Relaxed structures: Pm-3m RuAl(110) on Pm-3m PrHg(110)

3 cells of RuAl(110) on 2 of PrHg(110), with [1-11] along [1-10]; the film is strained by +4.9% and +4.9% in the plane and −3.3% along its normal. The learned potential PET-MAD placed the film on the substrate, for up to three pairs of terminations. DFT then relaxed up to 6 Å on each side of the interface, with the rest of the substrate held and the rest of the film rigid, and the same atoms of each slab alone.

The interface (18 Al, 10 Hg, 10 Pr and 18 Ru atoms), relaxed in r2SCAN+rVV10:
56
Lattice="0 5.4096 0 -7.6502 0 0 0 0 38.4" pbc="T T F"
Pr -3.828 5.393 7.305
Pr -0.003 5.393 7.305
Hg -5.741 2.689 7.495
Hg -1.915 2.689 7.495
Hg -5.73 0.001 9.98
Hg -1.905 0.001 9.98
Pr -7.648 2.701 10.22
Pr -3.823 2.701 10.22
Pr -3.825 0 12.935
Pr 0 0 12.935
Hg -5.738 2.705 12.935
Hg -1.913 2.705 12.935
Hg -5.746 0.025 15.515
Hg -1.896 0.031 15.626
Pr -3.874 2.712 15.703
Pr -7.595 2.753 15.739
Hg -1.915 2.819 18.16
Pr -3.832 0.022 18.407
Pr -7.637 0.161 18.476
Hg -5.705 2.783 18.596
Ru -1.959 2.632 20.81
Ru -4.589 4.536 20.848
Ru -6.981 0.793 20.905
Al -4.481 1.838 21.023
Al -7.094 3.48 21.006
Al -1.978 5.347 21.032
Al -0.72 1.74 22.91
Al -3.223 3.565 22.893
Ru -3.247 0.859 22.976
Ru -5.794 2.646 23.001
Ru -0.688 4.44 22.967
Al -5.778 5.342 22.978
Ru -7.066 0.87 24.964
Al -4.506 1.73 25.006
Ru -1.968 2.653 24.963
Al -7.079 3.569 25.005
Ru -4.512 4.425 24.967
Al -1.963 5.355 24.989
Ru -3.241 0.847 27.027
Al -0.691 1.747 27.006
Ru -5.791 2.65 27.027
Al -3.241 3.55 27.006
Ru -0.691 4.453 27.027
Al -5.791 5.354 27.006
Ru -7.067 0.844 29.019
Ru -1.967 2.648 29.019
Ru -4.517 4.451 29.019
Al -4.519 1.745 29.058
Al -7.069 3.548 29.058
Al -1.969 5.351 29.058
Ru -3.241 0.843 31.029
Al -0.694 1.744 31.012
Ru -5.791 2.646 31.029
Al -3.244 3.547 31.012
Ru -0.691 4.449 31.029
Al -5.794 5.35 31.012

The strained slab of Pm-3m RuAl(110) alone (18 Al and 18 Ru atoms), relaxed in r2SCAN+rVV10:
36
Lattice="0 5.4096 0 -7.6502 0 0 0 0 24" pbc="T T F"
Ru -7.068 0.914 6.931
Ru -1.968 2.717 6.931
Ru -4.518 4.52 6.931
Al -1.968 0.013 6.972
Al -4.518 1.816 6.972
Al -7.068 3.619 6.972
Al -5.794 0.011 8.928
Al -0.693 1.815 8.928
Al -3.243 3.618 8.928
Ru -3.244 0.913 8.971
Ru -5.794 2.716 8.971
Ru -0.693 4.519 8.971
Al -1.968 0.013 10.986
Ru -7.068 0.914 10.971
Al -4.518 1.816 10.986
Ru -1.968 2.717 10.971
Al -7.068 3.619 10.986
Ru -4.518 4.521 10.971
Al -5.793 0.013 13
Ru -3.242 0.915 13.021
Al -0.693 1.816 13
Ru -5.792 2.719 13.021
Al -3.243 3.619 13
Ru -0.692 4.522 13.021
Ru -7.069 0.913 15.014
Ru -1.968 2.716 15.014
Ru -4.518 4.519 15.014
Al -1.97 0.01 15.052
Al -4.52 1.813 15.052
Al -7.07 3.616 15.052
Al -5.795 0.009 17.006
Ru -3.243 0.911 17.024
Al -0.695 1.813 17.006
Ru -5.793 2.714 17.024
Al -3.245 3.616 17.006
Ru -0.693 4.518 17.024
